Relaxed structures: In0.4375Ga0.5625As/In0.125Al0.875As on In0.375Al0.625As(001)

Each layer is strained to the substrate's lattice, and an alloy is one quasirandom cell.

A superlattice of the two layers (Al20As48Ga14In14), relaxed in r2SCAN:
96
Lattice="8.235 0 0 0 8.235 0 0 0 34.3944" pbc="T T T"
Ga 4.112 4.153 0.811
In 8.222 4.158 0.793
Ga 4.113 8.194 0.816
In 8.224 8.192 0.791
As 2.152 4.224 2.249
As 6.081 0 2.308
As 6.066 4.117 2.286
As 2.14 8.13 2.271
In 2.099 2.073 3.722
Ga 6.116 2.074 3.692
Ga 2.107 6.163 3.712
Ga 6.123 6.162 3.677
As 8.222 6.096 5.003
As 8.113 2.154 5.111
As 4.128 6.176 5.134
As 4.227 2.055 5.242
Ga 4.15 4.151 6.549
Ga 8.185 4.162 6.528
Ga 4.16 8.198 6.557
In 8.194 8.206 6.553
As 2.167 0.003 7.948
As 2.059 4.121 7.856
As 6.157 4.225 7.982
As 6.068 8.135 8.072
In 2.128 2.086 9.502
In 6.122 2.084 9.507
In 2.116 6.154 9.499
Ga 6.121 6.16 9.502
As 8.129 6.175 10.875
As 0.007 2.059 10.991
As 4.228 6.161 11.078
As 4.128 2.066 11.197
Ga 4.163 4.148 12.516
In 8.192 4.154 12.509
Ga 4.164 8.197 12.524
In 8.196 8.196 12.509
As 2.165 4.224 13.905
As 2.155 8.129 13.931
As 6.069 4.117 14.05
As 6.085 8.234 14.071
In 2.111 2.073 15.386
Ga 6.113 2.072 15.445
Ga 2.118 6.161 15.379
Ga 6.12 6.162 15.436
As 0.026 6.08 16.699
As 8.15 2.155 16.812
As 4.091 6.175 16.869
As 4.193 2.056 16.981
Al 0.006 4.154 18.228
In 0.014 8.199 18.232
Al 4.113 4.148 18.285
Al 4.111 8.202 18.289
As 6.191 4.243 19.606
As 2.046 4.121 19.67
As 6.095 8.117 19.696
As 2.145 8.233 19.761
Al 2.068 2.075 21.099
In 6.171 2.081 21.09
Al 2.068 6.16 21.104
Al 6.17 6.159 21.132
As 0.009 6.174 22.495
As 4.112 6.162 22.51
As 0.097 2.058 22.563
As 4.022 2.067 22.577
Al 0.018 4.129 23.901
Al 4.104 4.128 23.903
Al 0.018 8.221 23.903
Al 4.103 8.22 23.906
As 6.18 0 25.275
As 2.069 4.125 25.279
As 6.17 4.115 25.253
As 2.058 8.226 25.302
Al 6.167 6.161 26.648
Al 2.071 2.072 26.655
Al 6.168 2.071 26.652
Al 2.07 6.162 26.651
As 0.004 2.153 28.002
As 0.012 6.079 27.981
As 4.107 6.175 28.035
As 4.118 2.058 28.054
Al 4.104 4.128 29.425
Al 4.101 8.223 29.427
Al 0.022 4.128 29.466
In 0.028 8.223 29.476
As 6.158 4.205 30.777
As 2.09 4.114 30.875
As 6.057 8.147 30.866
As 2.191 0.004 30.965
Al 2.122 2.076 32.312
In 6.117 2.08 32.31
Al 2.115 6.159 32.295
Al 6.123 6.156 32.265
As 8.22 6.174 33.533
As 0.102 2.058 33.666
As 4.136 6.16 33.75
As 4.02 2.068 33.88
